Relaxed structures: Pnma SrNbO3(101) on Pm-3m NbRh3(100)

1 cell of SrNbO3(101) on 4 of NbRh3(100), with [010] along [010]; the film is strained by −3.9% and −4.1% in the plane and +3.5% along its normal. The learned potential PET-MAD placed the film on the substrate, for up to three pairs of terminations. DFT then relaxed up to 6 Å on each side of the interface, with the rest of the substrate held and the rest of the film rigid, and the same atoms of each slab alone.

The interface (24 Nb, 36 O, 36 Rh and 12 Sr atoms), relaxed in r2SCAN+rVV10:
108
Lattice="7.7194 0 0 0 7.7194 0 0 0 35.84" pbc="T T F"
Rh 0.002 1.93 6.858
Rh 3.862 1.93 6.858
Rh 1.933 3.857 6.858
Rh 5.792 3.857 6.858
Rh 0.002 5.789 6.858
Rh 3.862 5.789 6.858
Rh 1.933 7.717 6.858
Rh 5.792 7.717 6.858
Nb 0 0 8.614
Nb 3.86 0 8.614
Nb 0 3.859 8.614
Nb 3.86 3.859 8.614
Rh 1.93 1.929 8.655
Rh 5.79 1.929 8.655
Rh 1.93 5.788 8.655
Rh 5.79 5.788 8.655
Rh 1.929 -0.001 10.591
Rh 5.789 -0.001 10.591
Rh 0.001 1.929 10.591
Rh 3.86 1.929 10.591
Rh 1.929 3.859 10.591
Rh 5.789 3.859 10.591
Rh 0.001 5.788 10.591
Rh 3.86 5.788 10.591
Nb 0 0.01 12.473
Nb 3.859 0.004 12.474
Rh 1.931 1.929 12.502
Rh 5.789 1.929 12.502
Nb 0 3.848 12.474
Nb 3.859 3.854 12.474
Rh 1.929 5.788 12.498
Rh 5.79 5.788 12.498
Rh 0 5.789 14.442
Rh 3.86 5.788 14.445
Rh 1.928 0.032 14.455
Rh 5.791 0.032 14.455
Rh 0 1.929 14.484
Rh 3.859 1.929 14.485
Rh 1.929 3.825 14.455
Rh 5.79 3.826 14.455
Nb 0 3.924 16.283
Nb 3.859 3.898 16.277
Rh 1.935 5.789 16.32
Rh 5.783 5.788 16.321
Nb -0.001 7.654 16.283
Nb 3.86 7.68 16.274
Rh 1.913 1.928 16.46
Rh 5.806 1.929 16.46
O 3.859 0.047 18.518
O 3.859 3.812 18.526
Nb 1.934 4.009 18.451
Nb 5.785 4.009 18.451
Nb 1.935 7.561 18.451
Nb 5.784 7.561 18.451
O 1.9 1.926 18.557
O 5.818 1.926 18.557
O -0.001 3.894 18.556
O -0.001 7.682 18.562
O 1.971 5.785 19.333
O 5.747 5.785 19.334
Sr -0.001 1.921 20.399
Sr 3.858 1.931 20.389
Sr 0 5.783 20.703
O 1.964 0.201 20.79
O 5.752 0.203 20.79
O 1.937 3.647 20.793
O 5.78 3.646 20.793
Sr 3.859 5.799 20.792
Nb 1.933 0.029 22.743
Nb 5.784 0.028 22.742
Nb 1.936 3.827 22.743
Nb 5.782 3.827 22.743
O 1.566 5.788 22.729
O 6.152 5.788 22.725
O 7.718 0.376 22.77
O 0 3.493 22.821
O 3.859 4.266 22.82
O 3.859 7.315 22.853
O 2.33 1.927 22.955
O 5.39 1.927 22.96
Sr 7.718 1.915 24.813
Sr 3.858 5.783 24.848
Sr 7.718 5.778 24.799
Sr 3.858 1.928 24.86
O 1.957 3.901 24.862
O 5.763 3.906 24.861
O 1.898 7.671 24.861
O 5.818 7.665 24.86
O 3.857 0.445 26.912
O 1.47 1.919 26.898
O 6.241 1.919 26.896
O 7.718 4.317 26.908
Nb 5.791 7.704 26.95
O 3.858 3.387 26.954
Nb 1.929 3.852 26.951
Nb 5.789 3.853 26.95
O 2.393 5.779 26.966
O 5.319 5.778 26.969
O 7.717 7.242 26.954
Nb 1.927 7.704 26.951
O 1.948 0.005 29.012
O 5.763 0.006 29.012
Sr 0.001 1.908 28.962
Sr 3.862 1.905 28.985
O 1.895 3.826 29.01
O 5.818 3.828 29.009
Sr 0 5.753 28.976
Sr 3.861 5.79 28.997

The strained slab of Pnma SrNbO3(101) alone (12 Nb, 36 O and 12 Sr atoms), relaxed in r2SCAN+rVV10:
60
Lattice="7.7194 0 0 0 7.7194 0 0 0 24" pbc="T T F"
O 3.857 0.327 6.797
O 1.6 1.932 6.792
O 6.114 1.932 6.79
O 3.857 3.544 6.815
O 7.717 4.184 6.802
O 2.242 5.792 6.832
O 5.471 5.792 6.832
O 7.717 7.406 6.819
Nb 1.93 0.007 6.893
Nb 5.785 0.007 6.893
Nb 1.927 3.858 6.893
Nb 5.788 3.858 6.893
Sr 3.858 1.931 8.84
Sr 7.717 1.929 8.819
Sr 3.858 5.79 8.831
Sr 7.718 5.791 8.807
O 1.942 0.021 8.869
O 5.773 0.022 8.869
O 1.92 3.833 8.87
O 5.796 3.832 8.869
O 7.717 0.422 10.915
Nb 1.931 3.857 10.936
Nb 5.785 3.858 10.936
O 3.858 4.286 10.915
O 1.501 5.785 10.896
O 6.216 5.785 10.893
O 3.858 7.289 10.946
Nb 1.928 7.713 10.936
Nb 5.787 7.712 10.935
O 2.353 1.925 10.967
O 5.364 1.925 10.97
O 7.718 3.434 10.95
Sr 3.857 1.925 13.028
Sr 7.717 1.912 12.981
O 1.956 3.898 13.03
O 5.762 3.904 13.029
Sr 3.857 5.781 13.016
Sr 7.717 5.776 12.967
O 1.897 7.669 13.029
O 5.817 7.662 13.028
O 3.857 0.443 15.079
O 1.469 1.917 15.066
O 6.24 1.917 15.064
O 3.857 3.384 15.122
Nb 1.928 3.85 15.119
Nb 5.788 3.851 15.118
O 7.717 4.315 15.076
O 2.393 5.776 15.134
O 5.319 5.776 15.137
O 7.716 7.239 15.123
Nb 1.926 7.702 15.119
Nb 5.791 7.701 15.117
Sr 0 1.905 17.13
Sr 0 5.75 17.144
O 1.947 0.003 17.18
O 5.762 0.004 17.18
Sr 3.861 1.902 17.153
O 1.894 3.824 17.178
O 5.818 3.826 17.177
Sr 3.86 5.788 17.165

The interface (24 Nb, 36 O, 36 Rh and 12 Sr atoms), relaxed in r2SCAN+rVV10:
108
Lattice="7.7194 0 0 0 7.7194 0 0 0 35.84" pbc="T T F"
Rh 1.93 1.93 6.721
Rh 5.79 1.93 6.721
Rh 1.93 5.789 6.721
Rh 5.79 5.789 6.721
Nb 0.002 3.859 6.768
Nb 3.862 3.859 6.768
Nb 0.002 7.718 6.768
Nb 3.862 7.718 6.768
Rh 1.928 0 8.58
Rh 5.788 0 8.58
Rh -0.001 1.928 8.579
Rh 3.859 1.928 8.579
Rh 1.928 3.86 8.58
Rh 5.788 3.86 8.58
Rh -0.001 5.788 8.579
Rh 3.859 5.788 8.579
Rh 1.93 1.93 10.529
Rh 5.79 1.93 10.529
Rh 1.93 5.789 10.529
Rh 5.79 5.789 10.529
Nb -0.001 0.001 10.568
Nb 3.859 0.001 10.568
Nb -0.001 3.86 10.568
Nb 3.859 3.86 10.568
Rh 0 1.927 12.411
Rh 1.932 3.86 12.412
Rh 5.787 3.86 12.412
Rh 0 5.792 12.411
Rh 1.928 0 12.45
Rh 5.792 0 12.45
Rh 3.86 1.932 12.451
Rh 3.86 5.788 12.45
Nb 0 0.001 14.449
Nb 3.86 0.001 14.392
Rh 1.887 1.974 14.353
Rh 5.834 1.974 14.354
Nb 3.86 3.86 14.448
Rh 1.887 5.746 14.354
Rh 5.834 5.746 14.354
Nb 0.001 3.86 14.497
Rh 1.974 0.002 16.223
Rh 5.746 -0.001 16.223
Rh 3.862 1.886 16.222
Rh 3.859 5.834 16.223
Rh 7.718 1.896 16.298
Rh 1.963 3.859 16.294
Rh 5.758 3.863 16.295
Rh 0.003 5.825 16.296
Nb 2.082 1.785 18.224
Nb 5.644 1.784 18.224
Nb 2.083 5.938 18.225
Nb 5.643 5.938 18.225
O 0.004 1.855 18.467
O 1.997 3.862 18.454
O 5.727 3.861 18.454
O 0.003 5.867 18.463
O 1.98 0.002 19.14
O 5.746 0.001 19.141
O 3.863 1.908 19.134
O 3.863 5.819 19.144
Sr 0.004 3.857 20.09
Sr 0.004 0 20.517
Sr 3.863 3.863 20.535
Sr 3.863 0.009 20.722
O 1.762 2.146 20.946
O 5.964 2.148 20.945
O 1.736 5.575 20.953
O 5.991 5.573 20.953
O 1.597 0.006 22.816
O 6.133 0.006 22.811
Nb 1.909 1.965 22.799
Nb 5.819 1.965 22.798
Nb 1.909 5.766 22.801
Nb 5.82 5.766 22.801
O 3.864 1.573 22.92
O 3.864 6.159 22.885
O 0.004 2.242 23.115
O 2.319 3.865 23.09
O 5.411 3.865 23.095
O 0.005 5.513 23.169
Sr 0.004 7.717 24.938
Sr 3.863 0.002 24.987
O 1.903 1.89 24.999
O 5.823 1.883 24.998
Sr 0.004 3.853 24.952
Sr 3.863 3.866 24.998
O 1.962 5.839 25
O 5.768 5.845 25
O 1.475 3.857 27.037
O 6.246 3.857 27.034
O 0.004 6.256 27.047
O 0.003 1.46 27.093
Nb 1.932 1.923 27.089
Nb 5.797 1.923 27.088
O 3.863 2.384 27.05
O 3.863 5.325 27.093
Nb 1.934 5.79 27.09
Nb 5.794 5.791 27.089
O 2.399 7.717 27.105
O 5.325 7.716 27.107
Sr 3.867 0.009 29.136
Sr 0.007 3.846 29.101
Sr 3.867 3.843 29.124
O 1.901 5.764 29.149
O 5.824 5.766 29.148
Sr 0.006 7.691 29.115
O 1.953 1.944 29.151
O 5.769 1.945 29.151

The interface (24 Nb, 36 O, 36 Rh and 12 Sr atoms), relaxed in r2SCAN+rVV10:
108
Lattice="7.7194 0 0 0 7.7194 0 0 0 35.84" pbc="T T F"
Rh 0.002 1.93 6.803
Rh 3.862 1.93 6.803
Rh 1.933 3.857 6.803
Rh 5.792 3.857 6.803
Rh 0.002 5.789 6.803
Rh 3.862 5.789 6.803
Rh 1.933 7.717 6.803
Rh 5.792 7.717 6.803
Nb 0 0 8.559
Nb 3.86 0 8.559
Rh 1.93 1.929 8.601
Rh 5.79 1.929 8.601
Nb 0 3.859 8.559
Nb 3.86 3.859 8.559
Rh 1.93 5.788 8.601
Rh 5.79 5.788 8.601
Rh 1.929 -0.001 10.537
Rh 5.789 -0.001 10.537
Rh 0.001 1.929 10.536
Rh 3.86 1.929 10.536
Rh 1.929 3.859 10.537
Rh 5.789 3.859 10.537
Rh 0.001 5.788 10.536
Rh 3.86 5.788 10.536
Nb 0 -0.001 12.437
Nb 3.86 -0.001 12.437
Rh 1.93 1.929 12.432
Rh 5.79 1.929 12.432
Nb 0 3.859 12.437
Nb 3.86 3.859 12.437
Rh 1.93 5.789 12.432
Rh 5.79 5.789 12.432
Rh 5.79 0 14.382
Rh 0.001 1.929 14.382
Rh 3.859 1.929 14.382
Rh 1.93 3.86 14.382
Rh 5.79 3.858 14.382
Rh -0.001 5.789 14.382
Rh 3.86 5.789 14.382
Rh 1.93 7.718 14.382
Rh 1.93 1.929 16.188
Rh 5.79 1.93 16.186
Rh 1.93 5.789 16.187
Rh 5.79 5.788 16.186
Nb 0.002 3.86 16.302
Nb 3.858 3.86 16.302
Nb 0.002 7.717 16.302
Nb 3.858 7.717 16.302
Sr 1.931 1.933 18.97
Sr 5.791 1.931 18.963
Sr 1.931 5.791 18.971
Sr 5.79 5.792 18.964
O 0.009 3.87 19.054
O 3.85 3.873 19.054
O 3.863 7.702 19.055
O 7.715 7.705 19.054
Nb 0.002 0 20.988
Nb 3.858 0 20.988
Nb 0.001 3.858 20.988
Nb 3.86 3.858 20.988
O 1.93 0.391 21.087
O 4.25 1.929 21.069
O 7.331 1.929 21.075
O 1.93 3.471 21.108
O 5.79 4.245 21.084
O 0.387 5.788 21.118
O 3.475 5.788 21.124
O 5.79 7.337 21.108
O 0.017 0.024 23.104
O 3.842 0.032 23.104
Sr 1.93 1.93 23.108
Sr 5.79 1.924 23.078
O 3.877 3.818 23.103
O 7.702 3.826 23.103
Sr 1.93 5.789 23.11
Sr 5.79 5.786 23.08
O 4.289 5.782 25.14
O 5.788 0.429 25.177
O 0.443 1.921 25.242
O 5.788 3.404 25.222
Nb 3.863 3.845 25.185
Nb 7.714 3.846 25.186
O 1.929 4.281 25.168
O 7.284 5.781 25.152
O 1.927 7.268 25.222
Nb -0.001 7.717 25.186
Nb 3.857 7.718 25.187
O 3.412 1.921 25.255
Sr 5.782 1.913 27.332
O 0.005 3.876 27.26
O 3.847 3.884 27.259
Sr 1.923 5.774 27.342
Sr 5.784 5.773 27.313
O 3.876 7.67 27.261
O 7.697 7.678 27.26
Sr 1.922 1.915 27.358
O 1.923 0.202 29.285
O 4.065 1.917 29.264
O 7.499 1.917 29.272
O 1.923 3.629 29.302
Nb 3.852 3.854 29.253
Nb 7.713 3.854 29.254
O 5.783 4.062 29.29
O 0.214 5.777 29.318
O 3.631 5.777 29.326
O 5.782 7.489 29.309
Nb 3.855 7.705 29.253
Nb 7.709 7.706 29.253

The strained slab of Pnma SrNbO3(101) alone (12 Nb, 36 O and 12 Sr atoms), relaxed in r2SCAN+rVV10:
60
Lattice="7.7194 0 0 0 7.7194 0 0 0 24" pbc="T T F"
Sr 1.933 1.945 6.867
Sr 5.793 1.937 6.853
O 0.012 3.872 6.873
O 3.843 3.877 6.873
Sr 1.931 5.799 6.874
Sr 5.789 5.803 6.86
O 3.865 7.7 6.874
O 7.71 7.705 6.874
Nb 0.001 0.005 8.879
Nb 3.857 0.005 8.88
O 1.929 0.449 8.89
O 4.302 1.933 8.872
O 7.276 1.933 8.879
O 1.929 3.421 8.915
Nb 0 3.862 8.879
Nb 3.859 3.862 8.879
O 5.789 4.303 8.887
O 0.438 5.792 8.924
O 3.421 5.792 8.929
O 5.788 7.287 8.913
O 0.015 0.026 10.954
O 3.84 0.035 10.955
Sr 1.928 1.934 10.998
Sr 5.789 1.927 10.966
O 3.875 3.821 10.954
O 7.7 3.829 10.954
Sr 1.929 5.791 10.997
Sr 5.788 5.79 10.965
Nb 3.855 0.001 13.048
Nb 7.717 0 13.047
O 5.786 0.431 13.038
Nb 3.861 3.847 13.046
Nb 7.712 3.848 13.046
O 1.927 4.283 13.028
O 4.287 5.784 13
O 7.282 5.783 13.013
O 0.441 1.923 13.103
O 3.41 1.923 13.116
O 5.786 3.406 13.083
O 1.926 7.271 13.082
O 0.004 3.878 15.121
O 3.846 3.886 15.12
O 3.874 7.673 15.121
O 7.695 7.681 15.121
Sr 1.92 1.917 15.219
Sr 5.781 1.915 15.193
Sr 1.921 5.776 15.203
Sr 5.783 5.775 15.174
O 1.921 0.204 17.145
O 4.063 1.919 17.125
O 7.497 1.919 17.133
Nb 3.85 3.857 17.113
Nb 7.711 3.856 17.115
Nb 3.853 7.707 17.114
Nb 7.707 7.708 17.114
O 1.921 3.631 17.163
O 5.781 4.064 17.15
O 0.212 5.779 17.179
O 3.629 5.779 17.187
O 5.781 7.491 17.17
